Relaxed structures: In0.25Ga0.75As0.25Sb0.75/In0.0625Al0.5625Ga0.375As0.5Sb0.5 on GaSb(001)

Each layer is strained to the substrate's lattice, and an alloy is one quasirandom cell.

Bulk In0.0625Al0.5625Ga0.375As0.5Sb0.5, strained in its (001) plane (9 Al, 8 As, 6 Ga, 1 In and 8 Sb atoms), relaxed in r2SCAN+rVV10:
32
Lattice="8.6394 0 0 0 8.6394 0 0 0 11.4733" pbc="T T T"
Ga 4.427 4.319 0.622
Al 8.502 4.202 0.688
Al 4.339 8.638 0.694
Al 8.617 0.091 0.775
Sb 2.178 4.369 2.031
As 2.186 8.596 1.986
As 6.446 0.029 2.079
As 6.441 4.283 2.097
Al 6.466 6.487 3.365
Al 6.372 2.145 3.465
Al 2.167 6.62 3.459
In 2.275 2.048 3.586
As 4.461 2.121 5.035
Sb 8.526 2.128 5.033
Sb 4.35 6.509 4.975
Sb 8.604 6.526 4.959
Ga 4.353 4.211 6.378
Ga 4.445 0.096 6.482
Al 8.633 4.337 6.474
Al 8.495 8.634 6.596
Sb 2.198 0.027 7.944
Sb 2.213 4.283 7.946
As 6.432 0.03 7.981
Sb 6.447 4.306 7.97
Al 6.353 6.601 9.343
Ga 6.457 2.067 9.434
Ga 2.298 6.48 9.427
Ga 2.176 2.148 9.522
As 4.348 2.133 10.827
As 8.604 2.119 10.811
As 4.368 6.511 10.813
Sb 8.613 6.497 10.777

A superlattice of the two layers (15 Al, 20 As, 24 Ga, 9 In and 28 Sb atoms), relaxed in r2SCAN:
96
Lattice="8.6394 0 0 0 8.6394 0 0 0 35.5053" pbc="T T T"
In 4.473 0.061 0.787
Ga 4.28 4.296 0.764
Ga 0.076 4.37 0.907
In 8.471 8.615 0.97
As 2.232 4.396 2.233
Sb 6.437 4.325 2.346
Sb 2.216 8.554 2.384
As 6.397 0.01 2.571
In 2.269 2.278 3.842
Ga 2.298 6.357 3.813
Ga 6.381 2.122 3.895
Ga 6.354 6.526 3.854
Sb 8.637 6.453 5.237
As 4.334 6.446 5.295
As 4.41 2.164 5.392
Sb 8.568 2.163 5.376
Ga 4.373 4.332 6.689
Ga 4.346 8.598 6.695
Ga 8.601 4.352 6.816
Ga 8.629 8.587 6.814
Sb 2.19 4.388 8.207
Sb 2.191 8.548 8.248
Sb 6.459 4.331 8.315
Sb 6.464 8.623 8.359
Ga 2.175 6.453 9.84
In 2.16 2.161 9.869
Ga 6.465 2.205 9.882
Ga 6.47 6.435 9.872
Sb 0.001 6.406 11.388
Sb 4.32 6.398 11.378
Sb 8.554 2.248 11.512
Sb 4.393 2.254 11.499
Ga 0.062 4.371 13.093
Ga 4.256 4.371 13.053
In 4.418 8.605 13.051
In 8.505 8.606 13.115
As 2.192 4.418 14.479
Sb 6.446 4.341 14.57
Sb 2.175 8.543 14.655
As 6.423 8.625 14.728
Ga 6.374 2.092 16.061
In 2.254 2.295 16.079
Ga 2.253 6.345 16.089
Ga 6.381 6.545 16.073
As 4.345 6.456 17.499
Sb 8.609 6.45 17.527
As 4.424 2.156 17.588
Sb 8.531 2.157 17.584
Ga 4.442 4.333 18.868
Al 4.338 8.602 18.882
Al 8.461 4.315 19.076
Al 8.621 8.613 19.075
As 2.213 8.565 20.248
Sb 2.199 4.381 20.313
As 6.417 8.626 20.34
As 6.391 4.313 20.434
Al 6.359 2.128 21.736
Al 6.43 6.495 21.694
In 2.273 2.037 21.841
Al 2.195 6.614 21.757
Sb 8.609 6.526 23.237
As 4.451 2.114 23.315
Sb 8.523 2.121 23.299
Sb 4.34 6.512 23.313
Ga 4.35 4.199 24.683
Ga 4.439 0.106 24.785
Al 8.633 4.333 24.755
Al 8.496 8.633 24.876
Sb 2.191 0.033 26.237
As 6.436 0.034 26.267
Sb 2.206 4.283 26.252
Sb 6.452 4.304 26.269
Al 6.357 6.61 27.639
Ga 6.462 2.061 27.734
Ga 2.297 6.494 27.732
Ga 2.175 2.141 27.823
As 4.351 2.124 29.127
As 8.604 2.107 29.109
As 4.374 6.53 29.119
Sb 8.61 6.518 29.086
Al 8.505 4.199 30.428
Ga 4.428 4.321 30.379
Al 4.348 0.01 30.509
Al 8.615 0.105 30.584
As 6.455 4.28 31.83
Sb 2.17 4.369 31.768
As 2.184 8.615 31.806
As 6.456 0.052 31.928
Al 6.491 6.442 33.129
Al 2.151 6.597 33.222
Al 6.381 2.218 33.294
In 2.277 2.093 33.39
Sb 4.353 6.42 34.679
Sb 8.609 6.429 34.743
As 4.454 2.263 34.846
Sb 8.546 2.241 34.87
